Relaxed structures from a DFT study of Ti substituting for Cu at the (101)[010] symmetric tilt grain boundary in θ-CuAl2

They can include metastable forms and reference structures, such as a clean host or a free molecule. Learned potentials proposed many of the starting structures, and made any amorphous part.

A periodic cell (Al64Cu31Ti), relaxed in r2SCAN:
96
Lattice="12.0028 0 0 0 12.0028 0 0 0 9.5995" pbc="T T T"
Cu 3.064 3.05 1.2
Cu 8.956 3.05 1.2
Cu 0.011 5.994 1.198
Cu 6.013 5.996 1.2
Cu 3.063 8.942 1.198
Cu 8.957 8.945 1.2
Ti 0.016 11.997 1.204
Cu 6.011 11.996 1.199
Al 3.992 0.974 2.425
Al 9.884 1.007 2.421
Al 6.974 2.026 2.41
Al 1.022 2.122 2.426
Al 5.081 3.962 2.41
Al 11.028 3.978 2.424
Al 2.043 5.033 2.413
Al 8.044 5.069 2.411
Al 3.977 6.924 2.409
Al 9.979 6.959 2.412
Al 0.991 8.014 2.422
Al 6.941 8.03 2.41
Al 10.998 9.872 2.423
Al 5.045 9.964 2.41
Al 2.136 10.981 2.424
Al 8.027 11.015 2.425
Cu 3.04 2.999 3.605
Cu 9.005 3.025 3.605
Cu 0.008 5.995 3.611
Cu 6.01 5.996 3.608
Cu 3.017 8.962 3.603
Cu 8.981 8.989 3.606
Cu 0.005 11.995 3.621
Cu 6.011 11.997 3.613
Al 8.073 0.95 4.794
Al 2.061 0.957 4.802
Al 11.047 2.047 4.807
Al 5.073 2.051 4.815
Al 0.964 3.931 4.793
Al 6.967 3.958 4.8
Al 3.975 5.034 4.804
Al 9.957 5.056 4.816
Al 2.063 6.933 4.816
Al 8.047 6.954 4.803
Al 5.055 8.037 4.799
Al 11.058 8.058 4.795
Al 0.972 9.943 4.802
Al 6.946 9.94 4.814
Al 3.949 11.041 4.79
Al 9.96 11.033 4.807
Cu 3.021 3.004 6.001
Cu 8.998 3.006 6
Cu 0.009 5.994 5.998
Cu 6.011 5.996 6
Cu 3.02 8.986 5.998
Cu 9 8.987 6
Cu 0.01 11.997 6.002
Cu 6.012 11.997 5.999
Al 3.949 0.949 7.207
Al 9.959 0.959 7.197
Al 0.971 2.049 7.193
Al 6.946 2.049 7.184
Al 11.056 3.933 7.202
Al 5.054 3.956 7.197
Al 8.049 5.038 7.199
Al 2.065 5.059 7.181
Al 9.958 6.935 7.183
Al 3.972 6.954 7.198
Al 6.971 8.033 7.196
Al 0.965 8.057 7.2
Al 5.073 9.943 7.181
Al 11.05 9.945 7.198
Al 2.062 11.034 7.194
Al 8.075 11.044 7.208
Cu 3.017 3.027 8.394
Cu 8.979 3.004 8.394
Cu 0.009 5.995 8.384
Cu 6.01 5.997 8.392
Cu 3.041 8.991 8.392
Cu 9.008 8.97 8.395
Cu 0.013 12 8.382
Cu 6.01 11.997 8.386
Al 2.134 1.012 9.578
Al 8.025 0.981 9.575
Al 5.051 2.028 9.588
Al 10.993 2.117 9.576
Al 0.989 3.975 9.57
Al 6.938 3.963 9.589
Al 9.979 5.033 9.586
Al 3.979 5.068 9.589
Al 8.045 6.927 9.59
Al 2.041 6.96 9.583
Al 5.083 8.03 9.591
Al 11.03 8.014 9.573
Al 1.021 9.868 9.574
Al 6.971 9.962 9.587
Al 3.992 11.016 9.575
Al 9.888 10.99 9.577

A periodic cell (Al112Cu55Ti), relaxed in r2SCAN with the first 28 atoms held:
168
Lattice="9.0021 -3.8423 0 6.0014 7.6847 0 0 0 26.5595" pbc="T T T"
Cu 6.043 -1.487 0
Al 4.078 0.1 0
Al 10.079 0.101 0
Al 1.006 0.968 0
Al 7.007 0.969 0
Cu 3.042 2.355 0
Cu 9.043 2.356 0
Al 7.079 3.943 0
Al 13.08 3.943 0
Al 4.006 4.811 0
Al 10.007 4.811 0
Cu 6.042 6.198 0
Al 8.067 -1.391 1.569
Al 5.066 2.451 1.569
Al 11.068 2.452 1.569
Al 8.067 6.294 1.569
Cu 8.968 -3.787 1.955
Cu 5.968 0.055 1.955
Cu 11.969 0.055 1.955
Cu 8.968 3.897 1.955
Cu 8.968 -3.787 24.604
Cu 5.968 0.055 24.604
Cu 11.969 0.055 24.604
Cu 8.968 3.897 24.604
Al 8.067 -1.391 24.991
Al 5.066 2.451 24.991
Al 11.068 2.452 24.991
Al 8.067 6.294 24.991
Al 2.116 1.58 2.356
Al 8.114 1.585 2.36
Al 5.117 5.425 2.354
Al 11.116 5.426 2.357
Al 3.984 0.081 3.5
Al 9.984 0.078 3.489
Al 6.983 3.927 3.5
Al 12.985 3.924 3.491
Cu 9.03 -2.262 3.804
Cu 6.018 1.59 3.804
Cu 12.029 1.583 3.796
Cu 9.025 5.431 3.807
Al 6.986 -0.76 4.155
Al 3.987 3.088 4.172
Al 9.989 3.086 4.158
Al 6.993 6.926 4.168
Al 8.083 1.58 5.325
Al 11.084 5.421 5.339
Al 2.095 1.576 5.356
Al 5.094 5.428 5.356
Cu 3.046 -0.761 5.691
Cu 9.044 -0.778 5.675
Cu 6.045 3.078 5.692
Cu 12.054 3.07 5.673
Al 8.11 -3.133 6.024
Al 5.101 0.726 6.032
Al 11.105 0.725 6.01
Al 8.095 4.589 6.037
Al 7.007 -0.782 7.203
Al 4.026 3.089 7.221
Al 10.003 3.098 7.167
Al 7.03 6.93 7.257
Cu 9.092 0.765 7.499
Cu 12.079 4.598 7.528
Cu 3.072 0.725 7.581
Cu 6.059 4.594 7.565
Al 4.045 -1.61 7.894
Al 10.021 -1.624 7.868
Al 13.019 2.231 7.887
Al 7.04 2.257 7.881
Al 8.072 -3.116 9.124
Al 5.136 0.736 9.08
Al 11.081 0.763 9.118
Al 8.098 4.574 9.108
Cu 3.165 2.268 9.418
Cu 9.074 2.309 9.434
Cu 6.09 -1.612 9.516
Cu 6.087 6.093 9.467
Al 8.086 0.073 9.574
Al 11.061 3.759 9.608
Al 2.133 -0.142 9.797
Al 5.157 3.75 9.795
Al 10.22 -1.606 10.753
Al 13.002 2.205 10.832
Al 7.067 2.262 10.93
Al 9.935 5.951 10.946
Cu 0.057 0.026 11.337
Cu 6 0.017 11.323
Cu 3.09 3.8 11.36
Al 7.848 -1.498 11.493
Al 10.167 2.242 11.654
Al 7.048 5.264 11.705
Al 3.904 1.392 11.772
Ti 12.067 4.45 12.016
Al 10.576 -0.538 13.208
Al 5.005 -0.963 13.309
Al 1.942 -0.122 13.313
Cu 5.94 1.522 13.307
Cu 11.933 1.616 13.287
Al 14.085 2.824 13.285
Al 7.975 2.981 13.264
Cu 9.017 5.26 13.281
Cu 8.91 -2.389 13.409
Al 4.85 3.767 13.367
Al 7.87 -0.012 13.81
Al 10.841 3.689 14.118
Al 3.838 1.418 14.838
Al 6.892 -2.457 14.917
Al 6.877 5.239 14.897
Al 9.824 1.382 15.043
Cu 11.946 -0.037 15.211
Cu 5.894 -0.026 15.325
Cu 6.009 7.606 15.306
Cu 8.837 3.81 15.379
Al 9.891 -1.586 15.637
Al 3.825 -1.558 15.692
Al 6.828 2.269 15.662
Al 12.862 2.261 15.7
Al 1.98 -0.069 16.834
Al 7.974 -0.098 16.821
Al 4.956 3.773 16.802
Al 10.954 3.752 16.879
Cu 5.941 -1.592 17.145
Cu 2.941 2.274 17.111
Cu 8.909 2.258 17.204
Cu 5.938 6.095 17.16
Al 7.977 -3.087 17.491
Al 4.967 0.784 17.493
Al 10.983 0.755 17.502
Al 7.975 4.62 17.562
Al 3.916 -1.573 18.69
Al 9.903 -1.59 18.664
Al 6.884 2.236 18.704
Al 12.907 2.252 18.688
Cu 8.941 0.737 19.031
Cu 2.936 0.767 19.009
Cu 5.94 4.593 19.023
Cu 11.944 4.595 19.025
Al 3.916 3.092 19.339
Al 6.9 -0.753 19.368
Al 9.895 3.089 19.398
Al 6.914 6.937 19.363
Al 7.996 -3.092 20.54
Al 11.004 0.745 20.54
Al 4.997 0.761 20.531
Al 7.994 4.606 20.548
Cu 8.963 -0.757 20.888
Cu 2.964 -0.739 20.888
Cu 5.96 3.096 20.893
Cu 11.965 3.088 20.886
Al 2.011 1.605 21.21
Al 8.005 1.59 21.224
Al 5.009 5.442 21.222
Al 11.01 5.443 21.215
Al 6.932 -0.761 22.4
Al 3.927 3.083 22.398
Al 9.931 3.084 22.398
Al 6.933 6.926 22.397
Cu 8.979 -2.255 22.755
Cu 5.975 1.593 22.763
Cu 11.974 1.589 22.759
Cu 8.98 5.437 22.758
Al 3.947 0.086 23.079
Al 9.946 0.079 23.083
Al 6.946 3.927 23.082
Al 12.948 3.922 23.078
Al 2.085 1.59 24.201
Al 8.087 1.592 24.201
Al 5.084 5.436 24.2
Al 11.089 5.435 24.199

A periodic cell (Al112Cu55Ti), relaxed in r2SCAN with the first 28 atoms held:
168
Lattice="9.0021 -3.8423 0 6.0014 7.6847 0 0 0 26.5595" pbc="T T T"
Cu 6.043 -1.487 0
Al 4.078 0.1 0
Al 10.079 0.101 0
Al 1.006 0.968 0
Al 7.007 0.969 0
Cu 3.042 2.355 0
Cu 9.043 2.356 0
Al 7.079 3.943 0
Al 13.08 3.943 0
Al 4.006 4.811 0
Al 10.007 4.811 0
Cu 6.042 6.198 0
Al 8.067 -1.391 1.569
Al 5.066 2.451 1.569
Al 11.068 2.452 1.569
Al 8.067 6.294 1.569
Cu 8.968 -3.787 1.955
Cu 5.968 0.055 1.955
Cu 11.969 0.055 1.955
Cu 8.968 3.897 1.955
Cu 8.968 -3.787 24.604
Cu 5.968 0.055 24.604
Cu 11.969 0.055 24.604
Cu 8.968 3.897 24.604
Al 8.067 -1.391 24.991
Al 5.066 2.451 24.991
Al 11.068 2.452 24.991
Al 8.067 6.294 24.991
Al 2.114 1.586 2.358
Al 8.113 1.586 2.364
Al 5.12 5.425 2.355
Al 11.114 5.429 2.356
Al 3.981 0.086 3.502
Al 9.985 0.087 3.495
Al 6.98 3.928 3.511
Al 12.989 3.926 3.488
Cu 9.028 -2.248 3.803
Cu 6.022 1.6 3.81
Cu 12.034 1.583 3.796
Cu 9.018 5.43 3.806
Al 6.994 -0.744 4.162
Al 3.989 3.089 4.175
Al 9.992 3.08 4.162
Al 6.986 6.934 4.171
Al 11.087 5.431 5.324
Al 2.085 1.574 5.351
Al 8.078 1.586 5.359
Al 5.093 5.421 5.373
Cu 3.038 -0.771 5.692
Cu 9.057 -0.757 5.69
Cu 6.041 3.088 5.717
Cu 12.064 3.07 5.667
Al 8.116 -3.114 6.014
Al 11.124 0.719 6.02
Al 5.077 0.751 6.03
Al 8.083 4.584 6.054
Al 10.001 3.071 7.146
Al 7.01 -0.727 7.166
Al 4.022 3.078 7.265
Al 7.003 6.914 7.253
Cu 12.088 4.621 7.488
Cu 3.048 0.728 7.561
Cu 9.088 0.754 7.558
Cu 6.079 4.579 7.618
Al 4.007 -1.612 7.878
Al 10.011 -1.632 7.884
Al 7.058 2.249 7.925
Al 13.012 2.231 7.898
Al 8.072 -3.097 9.11
Al 11.131 0.689 9.072
Al 5.117 0.757 9.102
Al 8.18 4.532 9.214
Cu 6.091 -1.54 9.396
Cu 3.067 2.203 9.459
Cu 9.149 2.217 9.497
Al 11.13 3.826 9.534
Cu 6.035 6.057 9.497
Al 8.094 -0.139 9.684
Al 2.061 -0.116 9.759
Al 5.133 3.689 9.822
Al 3.968 -1.587 10.833
Al 9.949 -1.684 10.868
Al 7.101 2.209 10.942
Al 12.825 2.224 10.888
Cu 6.1 -0.074 11.347
Cu 3.088 3.716 11.339
Cu 5.995 7.596 11.334
Al 6.711 -2.629 11.707
Al 9.695 0.886 11.709
Al 3.906 1.285 11.703
Ti 9.687 3.548 11.684
Al 7.147 5.271 11.664
Cu 11.787 1.545 13.189
Cu 8.881 -2.405 13.263
Al 11.003 -1.082 13.279
Al 4.99 -1.023 13.289
Cu 5.855 1.443 13.314
Al 13.996 2.799 13.284
Al 7.644 3.089 13.317
Al 1.875 -0.103 13.419
Al 4.811 3.74 13.352
Cu 8.953 5.35 13.395
Al 7.798 -0.16 13.454
Al 11.138 3.832 13.991
Al 9.764 1.326 14.774
Al 3.868 1.393 14.917
Al 6.876 5.261 14.937
Al 7.041 -2.333 14.99
Cu 11.946 -0.035 15.223
Cu 5.931 -0.053 15.299
Cu 8.94 3.76 15.257
Cu 5.983 7.61 15.275
Al 9.861 -1.597 15.642
Al 3.846 -1.573 15.701
Al 6.851 2.22 15.686
Al 12.861 2.245 15.657
Al 1.973 -0.065 16.812
Al 7.986 -0.103 16.802
Al 4.973 3.744 16.784
Al 10.974 3.765 16.83
Cu 8.95 2.232 17.098
Cu 2.941 2.267 17.126
Cu 5.944 6.085 17.136
Cu 5.947 -1.578 17.163
Al 10.978 0.752 17.447
Al 7.998 -3.094 17.5
Al 4.98 0.765 17.509
Al 7.995 4.587 17.501
Al 3.907 -1.597 18.68
Al 9.918 -1.593 18.67
Al 6.916 2.244 18.671
Al 12.9 2.232 18.667
Cu 2.943 0.746 19.006
Cu 8.956 0.748 18.994
Cu 5.946 4.588 19.001
Cu 11.957 4.586 19.012
Al 3.912 3.089 19.336
Al 9.906 3.079 19.339
Al 6.913 -0.746 19.356
Al 6.913 6.927 19.353
Al 8.008 -3.099 20.535
Al 5 0.749 20.533
Al 11.004 0.747 20.521
Al 8.006 4.583 20.526
Cu 2.963 -0.756 20.881
Cu 8.965 -0.755 20.873
Cu 5.96 3.091 20.875
Cu 11.962 3.083 20.874
Al 2.012 1.594 21.207
Al 8.009 1.595 21.199
Al 5.011 5.436 21.204
Al 11.012 5.436 21.212
Al 6.933 -0.76 22.393
Al 3.933 3.08 22.394
Al 9.931 3.081 22.395
Al 6.933 6.924 22.393
Cu 11.978 1.585 22.749
Cu 8.98 -2.254 22.753
Cu 5.979 1.59 22.753
Cu 8.977 5.428 22.753
Al 3.951 0.076 23.07
Al 9.949 0.078 23.067
Al 6.946 3.921 23.067
Al 12.955 3.916 23.066
Al 2.087 1.589 24.195
Al 8.087 1.592 24.194
Al 5.087 5.432 24.198
Al 11.091 5.432 24.193

A periodic cell (Al112Cu55Ti), relaxed in r2SCAN with the first 28 atoms held:
168
Lattice="9.0021 -3.8423 0 6.0014 7.6847 0 0 0 26.5595" pbc="T T T"
Cu 6.043 -1.487 0
Al 4.078 0.1 0
Al 10.079 0.101 0
Al 1.006 0.968 0
Al 7.007 0.969 0
Cu 3.042 2.355 0
Cu 9.043 2.356 0
Al 7.079 3.943 0
Al 13.08 3.943 0
Al 4.006 4.811 0
Al 10.007 4.811 0
Cu 6.042 6.198 0
Al 8.067 -1.391 1.569
Al 5.066 2.451 1.569
Al 11.068 2.452 1.569
Al 8.067 6.294 1.569
Cu 8.968 -3.787 1.955
Cu 5.968 0.055 1.955
Cu 11.969 0.055 1.955
Cu 8.968 3.897 1.955
Cu 8.968 -3.787 24.604
Cu 5.968 0.055 24.604
Cu 11.969 0.055 24.604
Cu 8.968 3.897 24.604
Al 8.067 -1.391 24.991
Al 5.066 2.451 24.991
Al 11.068 2.452 24.991
Al 8.067 6.294 24.991
Al 2.109 1.58 2.362
Al 8.117 1.576 2.36
Al 5.111 5.421 2.356
Al 11.114 5.423 2.36
Al 3.973 0.074 3.496
Al 9.975 0.065 3.507
Al 6.973 3.912 3.495
Al 12.974 3.908 3.496
Cu 9.016 -2.271 3.818
Cu 6.021 1.574 3.806
Cu 12.016 1.566 3.804
Cu 9.015 5.418 3.8
Al 6.981 -0.769 4.171
Al 3.98 3.067 4.162
Al 9.968 3.064 4.16
Al 6.974 6.91 4.169
Al 5.074 5.392 5.348
Al 11.072 5.401 5.336
Al 2.079 1.563 5.357
Al 8.072 1.556 5.368
Cu 3.032 -0.792 5.684
Cu 9.035 -0.79 5.709
Cu 6.032 3.05 5.69
Cu 12.019 3.042 5.676
Al 8.075 -3.143 6.024
Al 5.075 0.713 6.019
Al 11.086 0.698 6.042
Al 8.076 4.552 6.02
Al 6.983 -0.781 7.207
Al 3.999 3.043 7.23
Al 9.959 3.037 7.197
Al 6.996 6.883 7.203
Cu 12.027 4.541 7.529
Cu 3.046 0.706 7.55
Cu 9.046 0.707 7.585
Cu 6.048 4.537 7.56
Al 3.974 -1.65 7.889
Al 10.02 -1.643 7.907
Al 7.01 2.193 7.912
Al 12.993 2.171 7.864
Al 8.106 -3.156 9.009
Al 5.109 0.69 9.097
Al 11.081 0.68 9.135
Al 8.096 4.515 9.114
Cu 6.017 -1.628 9.391
Cu 6.066 6.021 9.429
Cu 3.097 2.177 9.456
Cu 9.052 2.16 9.514
Al 2.113 -0.189 9.727
Al 5.129 3.66 9.748
Al 11.013 3.679 9.662
Al 8.102 -0.203 9.773
Al 10.083 -1.706 10.825
Al 12.942 2.13 10.791
Al 3.982 -1.597 10.982
Al 6.962 2.17 10.951
Cu 6.154 -0.157 11.341
Cu 3.128 3.739 11.321
Cu 6.033 7.578 11.254
Cu 9.086 3.74 11.352
Al 12.618 4.784 11.419
Al 4.016 1.336 11.728
Al 7.027 5.242 11.691
Al 9.819 1.197 11.816
Ti 8.557 -2.114 13.028
Cu 11.953 1.456 13.25
Al 14.006 2.808 13.231
Al 5.426 -1.214 13.321
Al 10.991 -0.993 13.263
Al 1.802 -0.027 13.267
Cu 5.95 1.48 13.306
Al 7.977 2.965 13.328
Cu 9.043 5.413 13.285
Al 4.924 3.738 13.365
Al 10.878 3.686 13.403
Al 8 0.238 13.949
Al 3.883 1.396 14.865
Al 6.972 5.316 14.863
Al 10.065 1.581 14.974
Al 6.888 -2.499 15.146
Cu 3.007 3.806 15.249
Cu 14.986 3.849 15.189
Cu 9.007 3.889 15.296
Cu 5.92 0.032 15.361
Al 3.915 -1.5 15.62
Al 9.817 -1.517 15.586
Al 6.889 2.331 15.692
Al 12.885 2.279 15.653
Al 1.988 -0.033 16.781
Al 4.986 3.803 16.797
Al 11.021 3.821 16.83
Al 7.992 -0.005 16.868
Cu 2.932 2.289 17.1
Cu 5.976 6.145 17.085
Cu 5.97 -1.518 17.203
Cu 8.986 2.344 17.16
Al 4.989 0.832 17.54
Al 11.02 0.795 17.48
Al 8.018 4.678 17.494
Al 8.042 -3.063 17.556
Al 3.929 -1.545 18.691
Al 9.935 -1.533 18.661
Al 6.945 2.309 18.685
Al 12.939 2.283 18.675
Cu 2.948 0.798 19
Cu 8.987 0.811 19.015
Cu 5.968 4.636 18.986
Cu 11.975 4.628 19.036
Al 3.936 3.127 19.331
Al 6.937 6.961 19.336
Al 6.929 -0.701 19.399
Al 9.938 3.146 19.384
Al 8.026 -3.069 20.543
Al 5.005 0.794 20.53
Al 11.033 0.776 20.539
Al 8.006 4.636 20.535
Cu 2.977 -0.716 20.881
Cu 8.992 -0.72 20.876
Cu 5.981 3.128 20.881
Cu 11.989 3.111 20.889
Al 2.026 1.629 21.207
Al 8.023 1.626 21.214
Al 5.027 5.462 21.206
Al 11.022 5.462 21.224
Al 6.953 -0.737 22.395
Al 3.949 3.107 22.393
Al 9.949 3.104 22.396
Al 6.947 6.949 22.396
Cu 8.99 -2.236 22.753
Cu 5.986 1.607 22.754
Cu 11.991 1.606 22.762
Cu 8.986 5.452 22.759
Al 3.958 0.099 23.071
Al 9.959 0.096 23.075
Al 6.957 3.94 23.071
Al 12.963 3.939 23.075
Al 2.086 1.599 24.195
Al 8.087 1.597 24.198
Al 5.091 5.439 24.199
Al 11.091 5.441 24.195

A slab (Al112Cu55Ti), relaxed in r2SCAN with the first 28 atoms held:
168
Lattice="9.0021 -3.8423 0 6.0014 7.6847 0 0 0 38.04" pbc="T T F"
Cu 5.957 0.001 16.125
Cu 11.958 0.001 16.125
Cu 8.958 3.843 16.125
Cu 14.96 3.843 16.125
Al 8.061 -1.443 16.526
Al 5.061 2.399 16.526
Al 11.062 2.399 16.526
Al 8.061 6.241 16.526
Cu 6.03 -1.553 18.077
Al 4.078 0.04 18.078
Al 10.079 0.041 18.078
Al 1.004 0.894 18.084
Al 7.005 0.895 18.084
Cu 3.03 2.289 18.077
Cu 9.031 2.29 18.077
Al 7.079 3.883 18.078
Al 13.08 3.883 18.078
Al 4.005 4.737 18.084
Al 10.006 4.737 18.084
Cu 6.03 6.132 18.077
Al 8.042 -1.456 19.645
Al 5.041 2.386 19.645
Al 11.043 2.386 19.645
Al 8.042 6.228 19.645
Cu 5.951 -0.002 20.035
Cu 11.953 -0.001 20.035
Cu 8.952 3.841 20.035
Cu 14.954 3.84 20.035
Al 10.93 2.699 6.004
Al 6.642 -2.584 6.431
Al 7.259 5.835 6.426
Al 4.213 1.998 6.519
Cu 8.795 3.871 6.548
Cu 5.711 -0.038 6.673
Cu 9.045 -3.483 6.755
Al 13.398 2.399 6.77
Cu 11.793 0.464 6.954
Al 3.891 -1.636 7.059
Al 6.82 2.298 7.12
Al 9.909 -1.177 7.359
Ti 9.312 1.801 8.011
Al 7.625 -0.11 8.316
Al 2.036 0.095 8.251
Al 4.987 3.922 8.29
Al 11.037 3.787 8.407
Cu 6.063 6.181 8.637
Cu 5.839 -1.608 8.668
Cu 3.029 2.326 8.661
Al 8.028 4.44 8.838
Al 7.957 -3.033 8.947
Al 4.937 0.731 8.979
Al 11.283 0.686 9.393
Al 7.056 2.183 10.051
Al 9.95 -1.695 10.214
Al 9.87 5.998 10.173
Al 13.161 2.347 10.284
Cu 8.986 0.654 10.435
Cu 2.981 0.69 10.525
Cu 6.071 4.547 10.491
Cu 11.983 4.553 10.576
Al 9.947 2.952 10.71
Al 6.918 -0.822 10.903
Al 4.004 3.037 10.885
Al 6.975 6.893 10.873
Al 5.028 0.68 12.037
Al 8.098 4.493 12.011
Al 8.031 -3.163 12.071
Al 11.026 0.661 12.12
Cu 6.026 3.021 12.343
Cu 2.999 -0.838 12.402
Cu 8.992 -0.809 12.381
Cu 11.964 3.013 12.408
Al 2.034 1.506 12.738
Al 8.039 1.521 12.67
Al 5.069 5.369 12.74
Al 11.036 5.369 12.746
Al 6.957 -0.807 13.924
Al 3.958 3.018 13.906
Al 9.939 3.008 13.911
Al 6.955 6.866 13.916
Cu 8.986 -2.311 14.267
Cu 5.993 1.538 14.251
Cu 12.001 1.522 14.278
Cu 8.991 5.356 14.271
Al 3.955 0.02 14.581
Al 9.941 0.017 14.611
Al 6.957 3.861 14.566
Al 12.956 3.856 14.595
Al 2.086 1.527 15.723
Al 8.077 1.537 15.718
Al 5.096 5.367 15.724
Al 11.089 5.37 15.718
Al 8.078 1.535 20.448
Al 5.077 5.378 20.449
Al 11.08 5.376 20.449
Al 2.077 1.537 20.452
Al 3.946 0.03 21.573
Al 9.946 0.031 21.575
Al 6.945 3.873 21.572
Al 12.946 3.873 21.576
Cu 8.982 -2.307 21.893
Cu 5.982 1.535 21.893
Cu 11.982 1.535 21.894
Cu 8.982 5.377 21.893
Al 6.943 -0.811 22.248
Al 3.942 3.032 22.247
Al 9.943 3.031 22.248
Al 6.942 6.874 22.25
Al 2.033 1.534 23.432
Al 8.036 1.535 23.433
Al 5.035 5.378 23.433
Al 11.037 5.377 23.433
Cu 2.988 -0.812 23.774
Cu 8.989 -0.812 23.775
Cu 5.987 3.031 23.773
Cu 11.989 3.031 23.775
Al 8.036 -3.155 24.12
Al 5.035 0.688 24.121
Al 11.035 0.69 24.122
Al 8.034 4.531 24.12
Al 6.95 -0.807 25.309
Al 3.948 3.037 25.309
Al 9.95 3.036 25.31
Al 6.949 6.878 25.309
Cu 2.987 0.693 25.636
Cu 8.988 0.693 25.637
Cu 5.987 4.534 25.637
Cu 11.989 4.535 25.638
Al 3.951 -1.651 25.985
Al 9.952 -1.651 25.986
Al 6.952 2.192 25.985
Al 12.953 2.191 25.986
Al 8.04 -3.144 27.165
Al 5.039 0.699 27.165
Al 11.04 0.699 27.166
Al 8.039 4.54 27.165
Cu 6.001 -1.652 27.505
Cu 3.001 2.19 27.505
Cu 9.003 2.19 27.506
Cu 6.001 6.032 27.505
Al 2.033 -0.152 27.847
Al 8.034 -0.152 27.846
Al 5.034 3.69 27.847
Al 11.035 3.69 27.849
Al 3.974 -1.651 29.031
Al 9.974 -1.652 29.03
Al 6.975 2.191 29.03
Al 12.975 2.19 29.03
Cu 5.989 -0.123 29.37
Cu 2.988 3.719 29.371
Cu 8.99 3.721 29.371
Cu 5.989 7.562 29.37
Al 6.971 -2.428 29.73
Al 3.972 1.415 29.729
Al 9.973 1.416 29.73
Al 6.972 5.257 29.73
Al 1.993 -0.078 30.881
Al 7.994 -0.078 30.882
Al 4.994 3.765 30.883
Al 10.995 3.764 30.884
Cu 9.016 -2.376 31.264
Cu 6.016 1.467 31.265
Cu 12.017 1.466 31.265
Cu 9.017 5.309 31.266
Al 4.671 -0.599 31.531
Al 10.671 -0.601 31.53
Al 7.672 3.243 31.531
Al 13.674 3.24 31.529
